Relaxed surfaces of TaGeSi (P4/nmm)

Miller indices refer to the conventional cell with roughly a = 3.5 Å, c = 7.9 Å. A slab's termination, or an adsorbate's site, needn't be the most stable one. Unless it was free, the lattice is the bulk crystal's, which may come from another functional.

A (001) slab with H added as an adsorbate (Ge16HSi16Ta16), relaxed in r2SCAN with the first 24 atoms held:
49
Lattice="6.9032 0 0 0 6.9032 0 0 0 29.5585" pbc="T T F"
Ge 2.589 2.589 6.575
Ge 6.04 2.589 6.575
Ge 2.589 6.04 6.575
Ge 6.04 6.04 6.575
Ta 0.863 0.863 7.494
Ta 4.315 0.863 7.494
Ta 0.863 4.315 7.494
Ta 4.315 4.315 7.494
Si 2.589 0.863 9.527
Si 6.04 0.863 9.527
Si 0.863 2.589 9.527
Si 4.315 2.589 9.527
Si 2.589 4.315 9.527
Si 6.04 4.315 9.527
Si 0.863 6.04 9.527
Si 4.315 6.04 9.527
Ta 2.589 2.589 11.492
Ta 6.04 2.589 11.492
Ta 2.589 6.04 11.492
Ta 6.04 6.04 11.492
Ge 0.863 0.863 12.756
Ge 4.315 0.863 12.756
Ge 0.863 4.315 12.756
Ge 4.315 4.315 12.756
Ge 2.591 2.591 14.306
Ge 6.038 2.591 14.306
Ge 2.591 6.038 14.306
Ge 6.038 6.038 14.306
Ta 0.863 0.863 15.557
Ta 4.315 0.863 15.562
Ta 0.863 4.315 15.562
Ta 4.315 4.315 15.563
Si 2.586 0.863 17.526
Si 6.043 0.863 17.526
Si 0.863 2.586 17.526
Si 4.315 2.585 17.528
Si 2.585 4.315 17.528
Si 6.045 4.315 17.528
Si 0.863 6.043 17.526
Si 4.315 6.045 17.528
Ta 2.575 2.575 19.56
Ta 6.054 2.575 19.56
Ta 2.575 6.054 19.56
Ta 6.054 6.054 19.56
Ge 4.315 4.315 20.304
Ge 4.315 0.863 20.469
Ge 0.863 4.315 20.469
Ge 0.863 0.863 20.784
H 0.863 0.863 22.319

A (001) slab with Cl added as an adsorbate (ClGe16Si16Ta16), relaxed in r2SCAN with the first 24 atoms held:
49
Lattice="6.9032 0 0 0 6.9032 0 0 0 29.5585" pbc="T T F"
Ge 2.589 2.589 6.575
Ge 6.04 2.589 6.575
Ge 2.589 6.04 6.575
Ge 6.04 6.04 6.575
Ta 0.863 0.863 7.494
Ta 4.315 0.863 7.494
Ta 0.863 4.315 7.494
Ta 4.315 4.315 7.494
Si 2.589 0.863 9.527
Si 6.04 0.863 9.527
Si 0.863 2.589 9.527
Si 4.315 2.589 9.527
Si 2.589 4.315 9.527
Si 6.04 4.315 9.527
Si 0.863 6.04 9.527
Si 4.315 6.04 9.527
Ta 2.589 2.589 11.492
Ta 6.04 2.589 11.492
Ta 2.589 6.04 11.492
Ta 6.04 6.04 11.492
Ge 0.863 0.863 12.756
Ge 4.315 0.863 12.756
Ge 0.863 4.315 12.756
Ge 4.315 4.315 12.756
Ge 2.591 2.591 14.307
Ge 6.038 2.591 14.307
Ge 2.591 6.038 14.307
Ge 6.038 6.038 14.307
Ta 0.863 0.863 15.556
Ta 4.314 0.863 15.561
Ta 0.863 4.314 15.561
Ta 4.314 4.314 15.561
Si 2.586 0.863 17.524
Si 6.043 0.863 17.523
Si 0.863 2.586 17.524
Si 4.314 2.586 17.526
Si 2.586 4.314 17.526
Si 6.043 4.314 17.526
Si 0.863 6.043 17.523
Si 4.314 6.043 17.526
Ta 2.579 2.579 19.557
Ta 6.05 2.579 19.557
Ta 2.579 6.05 19.557
Ta 6.049 6.049 19.556
Ge 4.314 4.314 20.354
Ge 4.315 0.863 20.458
Ge 0.863 4.315 20.458
Ge 0.862 0.862 20.702
Cl 0.862 0.862 22.901

A (001) slab with Cl added as an adsorbate (ClGe16Si16Ta16), relaxed in r2SCAN with the first 24 atoms held:
49
Lattice="6.9032 0 0 0 6.9032 0 0 0 29.5585" pbc="T T F"
Ge 2.589 2.589 6.575
Ge 6.04 2.589 6.575
Ge 2.589 6.04 6.575
Ge 6.04 6.04 6.575
Ta 0.863 0.863 7.494
Ta 4.315 0.863 7.494
Ta 0.863 4.315 7.494
Ta 4.315 4.315 7.494
Si 2.589 0.863 9.527
Si 6.04 0.863 9.527
Si 0.863 2.589 9.527
Si 4.315 2.589 9.527
Si 2.589 4.315 9.527
Si 6.04 4.315 9.527
Si 0.863 6.04 9.527
Si 4.315 6.04 9.527
Ta 2.589 2.589 11.492
Ta 6.04 2.589 11.492
Ta 2.589 6.04 11.492
Ta 6.04 6.04 11.492
Ge 0.863 0.863 12.756
Ge 4.315 0.863 12.756
Ge 0.863 4.315 12.756
Ge 4.315 4.315 12.756
Ge 2.589 2.589 14.31
Ge 6.04 2.589 14.307
Ge 2.589 6.04 14.311
Ge 6.04 6.04 14.31
Ta 0.861 0.865 15.557
Ta 4.317 0.865 15.557
Ta 0.861 4.312 15.557
Ta 4.317 4.312 15.557
Si 2.589 0.865 17.52
Si 6.04 0.87 17.532
Si 0.856 2.589 17.532
Si 4.321 2.589 17.532
Si 2.589 4.312 17.52
Si 6.04 4.308 17.532
Si 0.861 6.04 17.52
Si 4.317 6.04 17.52
Ta 2.589 6.04 19.545
Ta 2.589 2.589 19.555
Ta 6.04 2.589 19.608
Ta 6.04 6.04 19.555
Ge 0.876 0.85 20.445
Ge 4.302 0.85 20.445
Ge 0.876 4.327 20.445
Ge 4.302 4.327 20.445
Cl 6.04 2.589 22.281
